Relaxed crystal structures

Zr4Sb5 (P63/mcm), relaxed in r2SCAN:
{"group": "P6_3/mcm", "cell": {"a": 9.058, "c": 5.918}, "sites": [["Zr", "2b", 0, 0, 0], ["Zr", "6g", 0.6245, 0, 0.25], ["Sb", "4d", "1/3", "2/3", 0], ["Sb", "6g", 0.2834, 0, 0.25]]}

Zr5SiBi3 (P63/mcm), relaxed in r2SCAN:
{"group": "P6_3/mcm", "cell": {"a": 8.809, "c": 5.929}, "sites": [["Zr", "4d", "1/3", "2/3", 0], ["Zr", "6g", 0.2551, 0, 0.25], ["Si", "2b", 0, 0, 0], ["Bi", "6g", 0.6049, 0, 0.25]]}
